Relaxed structures from a DFT study of a vacancy of Hf next to interstitial Li in HfO2 (P21/c)

They can include metastable forms and reference structures, such as a clean host or a free molecule. Learned potentials proposed many of the starting structures, and made any amorphous part.

A periodic cell (Hf47LiO96, charge -1), relaxed in HSE06:
144
Lattice="-4.2463 10.3485 -5.2284 4.2463 10.3485 5.2284 11.134 -5.1742 -5.2284" pbc="T T T"
Hf 7.667 7.58 -9.018
O 6.207 6.534 -8.053
O 6.632 3.853 -7.804
O 6.711 9.102 -7.733
O 8.537 1.668 -7.076
O 3.42 6.867 -7.056
Hf -0.016 7.991 -6.752
Hf 5.14 2.851 -6.745
Hf 5.179 7.906 -6.736
Li 7.429 5.023 -6.385
Hf 7.326 0.214 -6.324
Hf 2.212 5.401 -6.313
Hf 2.233 10.559 -6.317
Hf 7.336 10.586 -6.318
O 8.473 6.826 -6.245
O 9.039 -0.891 -6.011
O 9.109 4.195 -5.958
O 3.884 4.286 -6.005
O 3.932 9.444 -6.014
O -1.207 9.474 -5.998
O 9.079 9.532 -6.017
O 10.9 -3.835 -5.397
O 5.761 1.293 -5.355
O 0.626 6.51 -5.354
O 10.914 1.331 -5.345
O 10.993 6.497 -5.329
O 0.641 11.676 -5.331
O 5.761 11.702 -5.349
O 10.899 11.703 -5.331
O 5.666 6.593 -5.203
O 6.156 3.783 -5.07
O 1.114 9.021 -5.106
O 6.273 9.077 -5.131
O 8.368 6.449 -4.845
O 8.099 0.933 -4.456
O 2.93 6.054 -4.429
O -2.209 11.233 -4.361
O 2.963 11.244 -4.438
O 8.093 11.278 -4.448
Hf 9.823 4.919 -4.23
Hf 4.699 4.983 -4.171
Hf 4.664 10.135 -4.158
Hf 9.763 -0.196 -4.131
Hf -0.47 10.141 -4.118
Hf 9.781 10.158 -4.121
Hf 9.82 15.311 -4.099
Hf 6.848 7.581 -3.751
Hf 6.872 2.394 -3.715
Hf 12.04 2.371 -3.69
Hf 1.772 7.548 -3.702
Hf 12.04 7.523 -3.695
Hf 1.76 12.719 -3.688
Hf 6.898 12.735 -3.691
Hf 12.001 12.753 -3.681
O 8.598 -1.669 -3.39
O 3.464 3.499 -3.367
O 8.537 3.597 -3.364
O -1.632 8.631 -3.412
O 3.484 8.649 -3.39
O 8.568 8.721 -3.378
O 3.452 13.852 -3.387
O 8.544 13.885 -3.379
O -1.715 13.702 -3.264
O 10.47 6.422 -2.753
O 5.325 1.262 -2.731
O 10.444 1.27 -2.734
O 0.23 6.414 -2.742
O 5.33 6.438 -2.674
O 0.177 11.61 -2.7
O 5.325 11.602 -2.733
O 10.448 11.584 -2.718
O 5.333 16.795 -2.735
O 5.798 -1.251 -2.494
O 0.676 3.914 -2.49
O 5.79 3.922 -2.468
O 10.927 3.902 -2.508
O 0.682 9.094 -2.494
O 5.819 9.074 -2.522
O 10.924 9.067 -2.492
O 0.65 14.258 -2.471
O 5.778 14.273 -2.495
O 7.738 6.713 -2.036
O 2.528 1.69 -1.815
O 7.659 1.695 -1.837
O 12.773 1.727 -1.818
O 2.528 6.869 -1.798
O 12.786 6.86 -1.835
O 2.529 12.044 -1.832
O 7.664 12.036 -1.833
O 2.53 17.211 -1.836
Hf -0.908 2.811 -1.552
Hf 9.356 7.952 -1.566
Hf 4.228 2.802 -1.52
Hf 9.343 2.826 -1.53
Hf -0.911 7.977 -1.525
Hf 4.242 7.959 -1.52
Hf 4.232 13.155 -1.523
Hf -0.883 13.154 -1.409
Hf 1.332 0.21 -1.085
Hf 1.334 5.393 -1.088
Hf 6.452 5.387 -1.09
Hf 11.587 5.383 -1.087
Hf 1.365 10.55 -1.09
Hf 6.48 10.568 -1.1
Hf 1.333 15.753 -1.07
O 13.296 4.286 -0.776
O 8.136 9.385 -0.767
O 3.071 9.464 -0.795
O 3.027 14.627 -0.786
O 2.998 4.229 -0.711
O 8.131 4.253 -0.742
O 4.866 6.474 -0.083
O 10.01 6.496 -0.134
O 4.908 11.67 -0.129
O 0.205 3.843 0.102
O 5.341 3.845 0.146
O 10.476 3.861 0.113
O 0.308 9.029 0.145
O 5.377 8.997 0.105
O 10.489 9.008 0.115
O 0.223 14.189 0.136
O 5.348 14.189 0.118
O 0.245 19.389 0.094
O 7.246 6.131 0.729
O 2.062 6.007 0.834
O 12.34 6.078 0.777
O 2.134 11.239 0.793
O 7.224 11.24 0.776
O 2.08 16.408 0.784
Hf 3.753 4.905 1.144
Hf 8.916 4.967 1.088
Hf 3.818 10.133 1.082
Hf 8.925 10.121 1.082
Hf 3.788 15.319 1.083
Hf 6.011 7.54 1.53
Hf 11.167 7.549 1.527
Hf 6.038 12.728 1.527
O 2.628 8.635 1.816
O 2.599 13.83 1.823
O 7.709 8.668 1.851
O 4.444 6.418 2.511
O 4.466 11.606 2.482
O 4.934 9.093 2.729
Hf 3.352 7.991 3.711

A periodic cell (Hf47LiO96, charge -1), relaxed in DD-r2SCAN (22% exact exchange):
144
Lattice="-4.2408 10.328 -5.2028 4.2408 10.328 5.2028 11.0645 -5.164 -5.2028" pbc="T T T"
Hf 7.607 7.564 -8.974
O 6.153 6.518 -8.007
O 6.586 3.85 -7.769
O 6.665 9.085 -7.701
O 8.465 1.685 -7.027
O 3.372 6.872 -7.009
Hf 5.102 2.844 -6.714
Hf 5.136 7.89 -6.704
Hf -0.031 7.973 -6.72
Li 7.365 5.028 -6.351
Hf 7.273 0.212 -6.297
Hf 2.184 5.389 -6.285
Hf 2.204 10.536 -6.289
Hf 7.284 10.562 -6.291
O 8.397 6.841 -6.206
O 8.993 -0.87 -6.002
O 9.063 4.216 -5.956
O 3.862 4.294 -5.995
O 3.909 9.443 -6.001
O -1.203 9.475 -5.987
O 9.035 9.532 -6.008
O 10.826 -3.827 -5.366
O 5.714 1.293 -5.327
O 10.84 1.332 -5.317
O 0.604 6.5 -5.324
O 10.919 6.488 -5.304
O 0.619 11.655 -5.304
O 5.713 11.681 -5.32
O 10.826 11.683 -5.303
O 5.622 6.58 -5.182
O 6.123 3.777 -5.053
O 1.103 9.002 -5.089
O 6.234 9.058 -5.111
O 8.302 6.422 -4.815
O 8.038 0.916 -4.423
O 2.895 6.026 -4.395
O 2.926 11.206 -4.403
O 8.03 11.238 -4.415
O -2.217 11.197 -4.33
Hf 9.765 4.914 -4.215
Hf 4.669 4.976 -4.154
Hf 9.71 -0.192 -4.114
Hf -0.476 10.126 -4.101
Hf 4.634 10.119 -4.138
Hf 9.726 10.143 -4.105
Hf 9.765 15.285 -4.08
Hf 6.828 2.392 -3.7
Hf 11.971 2.37 -3.676
Hf 1.754 7.536 -3.687
Hf 11.971 7.513 -3.681
Hf 6.806 7.568 -3.738
Hf 1.743 12.698 -3.673
Hf 6.855 12.712 -3.676
Hf 11.935 12.733 -3.666
O 8.562 -1.681 -3.394
O 3.452 3.476 -3.368
O 8.496 3.58 -3.363
O -1.616 8.594 -3.419
O 3.471 8.615 -3.391
O 8.53 8.689 -3.381
O 3.44 13.809 -3.386
O 8.509 13.838 -3.383
O -1.706 13.664 -3.261
O 5.287 1.258 -2.716
O 10.381 1.267 -2.719
O 0.216 6.401 -2.725
O 5.294 6.424 -2.662
O 10.407 6.407 -2.741
O 0.165 11.587 -2.686
O 5.286 11.579 -2.717
O 10.386 11.561 -2.703
O 5.294 16.761 -2.72
O 5.772 -1.246 -2.49
O 0.674 3.91 -2.485
O 5.762 3.916 -2.463
O 10.874 3.897 -2.503
O 0.681 9.08 -2.49
O 5.791 9.059 -2.514
O 10.873 9.052 -2.489
O 0.648 14.232 -2.466
O 5.753 14.247 -2.49
O 7.69 6.709 -2.018
O 2.499 1.705 -1.794
O 7.607 1.707 -1.816
O 12.694 1.744 -1.795
O 2.499 6.873 -1.775
O 12.706 6.868 -1.811
O 2.5 12.041 -1.807
O 7.612 12.027 -1.813
O 2.501 17.196 -1.811
Hf 9.311 7.934 -1.561
Hf -0.904 2.802 -1.546
Hf 4.206 2.794 -1.515
Hf 9.298 2.818 -1.524
Hf 4.219 7.941 -1.514
Hf -0.907 7.961 -1.522
Hf 4.211 13.127 -1.517
Hf -0.878 13.126 -1.408
Hf 1.323 0.208 -1.084
Hf 1.323 5.379 -1.085
Hf 6.417 5.373 -1.086
Hf 11.529 5.369 -1.086
Hf 1.356 10.527 -1.089
Hf 6.445 10.544 -1.097
Hf 1.323 15.719 -1.066
O 8.101 4.258 -0.752
O 13.245 4.298 -0.793
O 8.105 9.379 -0.779
O 3.07 9.466 -0.811
O 3.026 14.618 -0.801
O 2.995 4.239 -0.724
O 4.836 6.462 -0.081
O 9.958 6.486 -0.132
O 4.879 11.65 -0.125
O 0.213 3.833 0.095
O 5.323 3.837 0.139
O 10.435 3.852 0.105
O 0.312 9.009 0.135
O 5.359 8.977 0.099
O 10.447 8.99 0.106
O 0.232 14.16 0.127
O 5.331 14.16 0.11
O 0.253 19.349 0.087
O 7.204 6.105 0.738
O 2.041 5.978 0.845
O 12.272 6.048 0.786
O 2.113 11.196 0.804
O 7.18 11.202 0.785
O 2.059 16.355 0.796
Hf 3.741 4.901 1.136
Hf 8.881 4.961 1.08
Hf 3.806 10.116 1.075
Hf 8.888 10.104 1.075
Hf 3.777 15.292 1.077
Hf 5.986 7.529 1.521
Hf 11.117 7.537 1.516
Hf 6.013 12.707 1.516
O 2.637 8.598 1.786
O 7.69 8.636 1.826
O 2.609 13.783 1.794
O 4.426 6.404 2.501
O 4.446 11.583 2.473
O 4.925 9.078 2.709
Hf 3.351 7.972 3.691

A periodic cell (Hf47LiO96, charge -1), relaxed in r2SCAN:
144
Lattice="-4.2421 10.3633 -5.2226 4.2421 10.3633 5.2226 11.0983 -5.1817 -5.2226" pbc="T T T"
Hf 7.636 7.586 -9.009
O 6.179 6.537 -8.036
O 6.617 3.864 -7.795
O 6.696 9.116 -7.728
O 8.496 1.693 -7.05
O 3.393 6.897 -7.033
Hf 5.126 2.858 -6.739
Hf 5.162 7.921 -6.728
Hf -0.019 8.006 -6.745
Li 7.385 5.058 -6.372
Hf 7.298 0.218 -6.323
Hf 2.198 5.413 -6.311
Hf 2.218 10.576 -6.314
Hf 7.308 10.603 -6.317
O 8.422 6.869 -6.234
O 9.022 -0.871 -6.028
O 9.092 4.232 -5.981
O 3.881 4.311 -6.021
O -1.198 9.508 -6.013
O 3.927 9.476 -6.028
O 9.064 9.567 -6.033
O 10.855 -3.84 -5.389
O 5.732 1.3 -5.349
O 10.87 1.337 -5.339
O 0.611 6.523 -5.347
O 10.951 6.509 -5.326
O 0.626 11.696 -5.326
O 5.732 11.722 -5.343
O 10.857 11.725 -5.326
O 5.641 6.6 -5.206
O 6.151 3.792 -5.071
O 1.116 9.032 -5.106
O 6.26 9.088 -5.128
O 8.329 6.438 -4.818
O 8.064 0.918 -4.436
O 2.91 6.046 -4.409
O 2.94 11.243 -4.416
O 8.057 11.276 -4.429
O -2.215 11.235 -4.345
Hf 9.799 4.923 -4.229
Hf 4.688 4.988 -4.167
Hf 4.652 10.148 -4.152
Hf 9.74 -0.198 -4.128
Hf -0.47 10.156 -4.115
Hf 9.757 10.172 -4.119
Hf 9.796 15.333 -4.095
Hf 6.824 7.591 -3.752
Hf 6.848 2.394 -3.715
Hf 12.004 2.372 -3.691
Hf 12.004 7.532 -3.696
Hf 1.761 7.557 -3.704
Hf 1.75 12.737 -3.688
Hf 6.874 12.751 -3.692
Hf 11.965 12.772 -3.682
O 8.586 -1.689 -3.41
O 3.465 3.487 -3.385
O 8.521 3.589 -3.381
O -1.617 8.624 -3.434
O 3.483 8.643 -3.407
O 8.554 8.72 -3.396
O 3.453 13.854 -3.403
O 8.532 13.885 -3.399
O -1.706 13.71 -3.274
O 10.433 6.428 -2.753
O 5.3 1.262 -2.728
O 10.406 1.269 -2.731
O 0.218 6.422 -2.739
O 5.305 6.445 -2.675
O 0.167 11.626 -2.698
O 5.299 11.618 -2.73
O 10.409 11.6 -2.715
O 5.308 16.818 -2.732
O 5.792 -1.249 -2.497
O 0.683 3.924 -2.493
O 5.782 3.93 -2.47
O 10.907 3.91 -2.51
O 0.69 9.111 -2.497
O 5.812 9.091 -2.522
O 10.906 9.084 -2.496
O 0.658 14.281 -2.473
O 5.774 14.297 -2.497
O 7.71 6.736 -2.021
O 2.51 1.712 -1.798
O 7.628 1.715 -1.819
O 12.727 1.751 -1.799
O 2.509 6.897 -1.779
O 12.739 6.892 -1.815
O 2.511 12.083 -1.811
O 7.633 12.07 -1.817
O 2.51 17.257 -1.815
Hf -0.902 2.817 -1.551
Hf 9.337 7.968 -1.566
Hf 4.22 2.808 -1.519
Hf 9.324 2.833 -1.528
Hf -0.905 7.994 -1.526
Hf 4.233 7.973 -1.518
Hf 4.226 13.177 -1.522
Hf -0.879 13.175 -1.41
Hf 1.326 0.213 -1.089
Hf 1.327 5.403 -1.091
Hf 6.431 5.397 -1.092
Hf 11.554 5.392 -1.093
Hf 1.359 10.568 -1.096
Hf 6.46 10.586 -1.103
Hf 1.327 15.778 -1.073
O 8.121 4.276 -0.76
O 13.275 4.313 -0.799
O 8.125 9.413 -0.785
O 3.077 9.499 -0.817
O 3.034 14.67 -0.808
O 3.002 4.254 -0.73
O 4.845 6.485 -0.084
O 9.978 6.51 -0.134
O 4.887 11.69 -0.127
O 0.217 3.845 0.097
O 5.339 3.849 0.142
O 10.462 3.865 0.108
O 0.318 9.038 0.137
O 5.375 9.007 0.101
O 10.474 9.021 0.108
O 0.235 14.207 0.13
O 5.347 14.207 0.113
O 0.256 19.416 0.09
O 7.219 6.122 0.746
O 12.3 6.068 0.793
O 2.118 11.232 0.81
O 7.197 11.24 0.791
O 2.063 16.409 0.803
O 2.046 5.997 0.851
Hf 3.749 4.911 1.144
Hf 8.901 4.972 1.086
Hf 3.815 10.146 1.08
Hf 8.908 10.134 1.081
Hf 3.785 15.34 1.082
Hf 5.995 7.549 1.525
Hf 11.138 7.558 1.519
Hf 6.023 12.745 1.521
O 2.639 8.626 1.79
O 7.704 8.664 1.829
O 2.611 13.828 1.797
O 4.428 6.425 2.508
O 4.45 11.621 2.48
O 4.936 9.11 2.722
Hf 3.354 8.005 3.706
